Relaxed crystal structures

CuInP2Se6 (P-31c), relaxed in HSE06+D3:
{"group": "P-31c", "cell": {"a": 6.296, "c": 12.886}, "sites": [["Cu", "2c", "1/3", "2/3", 0.25], ["In", "2a", 0, 0, 0.25], ["P", "4f", "1/3", "2/3", 0.664], ["Se", "12i", 0.0048, 0.3436, 0.1179]]}

Mg2P2Se6 (P-31c), relaxed in HSE06+D3:
{"group": "P-31c", "cell": {"a": 6.31, "c": 13.049}, "sites": [["Mg", "2c", "1/3", "2/3", 0.25], ["Mg", "2a", 0, 0, 0.25], ["P", "4f", "1/3", "2/3", 0.6658], ["Se", "12i", -0.002, 0.332, 0.1196]]}

LiAlP2Se6 (P-31c), relaxed in HSE06+D3:
{"group": "P-31c", "cell": {"a": 6.189, "c": 12.959}, "sites": [["Li", "2c", "1/3", "2/3", 0.25], ["Al", "2a", 0, 0, 0.25], ["P", "4f", "1/3", "2/3", 0.6661], ["Se", "12i", -0.0032, 0.3133, 0.1225]]}

LiAlP2S6 (P-31c), relaxed in HSE06+D3:
{"group": "P-31c", "cell": {"a": 5.851, "c": 12.509}, "sites": [["Li", "2c", "1/3", "2/3", 0.25], ["Al", "2a", 0, 0, 0.25], ["P", "4f", "1/3", "2/3", 0.6641], ["S", "12i", -0.0088, 0.3131, 0.1248]]}

MgZnP2S6 (P-31c), relaxed in HSE06+D3:
{"group": "P-31c", "cell": {"a": 5.943, "c": 12.566}, "sites": [["Mg", "2c", "1/3", "2/3", 0.25], ["Zn", "2a", 0, 0, 0.25], ["P", "4f", "1/3", "2/3", 0.6634], ["S", "12i", -0.0078, 0.3274, 0.1222]]}

MgBeP2S6 (P-31c), relaxed in HSE06+D3:
{"group": "P-31c", "cell": {"a": 5.818, "c": 12.443}, "sites": [["Mg", "2c", "1/3", "2/3", 0.25], ["Be", "2a", 0, 0, 0.25], ["P", "4f", "1/3", "2/3", 0.6637], ["S", "12i", -0.01, 0.3054, 0.1261]]}

AgAlP2S6 (P-31c), relaxed in HSE06+D3:
{"group": "P-31c", "cell": {"a": 5.958, "c": 12.563}, "sites": [["Ag", "2c", "1/3", "2/3", 0.25], ["Al", "2a", 0, 0, 0.25], ["P", "4f", "1/3", "2/3", 0.6634], ["S", "12i", -0.0273, 0.2926, 0.1219]]}

LiScP2S6 (P-31c), relaxed in HSE06+D3:
{"group": "P-31c", "cell": {"a": 6.015, "c": 12.513}, "sites": [["Li", "2c", "1/3", "2/3", 0.25], ["Sc", "2a", 0, 0, 0.25], ["P", "4f", "1/3", "2/3", 0.6634], ["S", "12i", -0.0129, 0.3265, 0.121]]}

LiAlP2S6 (R3), relaxed in HSE06+D3:
{"group": "R3", "cell": {"a": 5.845, "c": 18.743}, "sites": [["Al", "3a", 0, 0, 0], ["Li", "3a", 0, 0, 0.3337], ["P", "3a", 0, 0, 0.6097], ["P", "3a", 0, 0, 0.7246], ["S", "9b", -0.0081, 0.314, -0.0834], ["S", "9b", -0.3123, 0.0084, 0.0838]]}
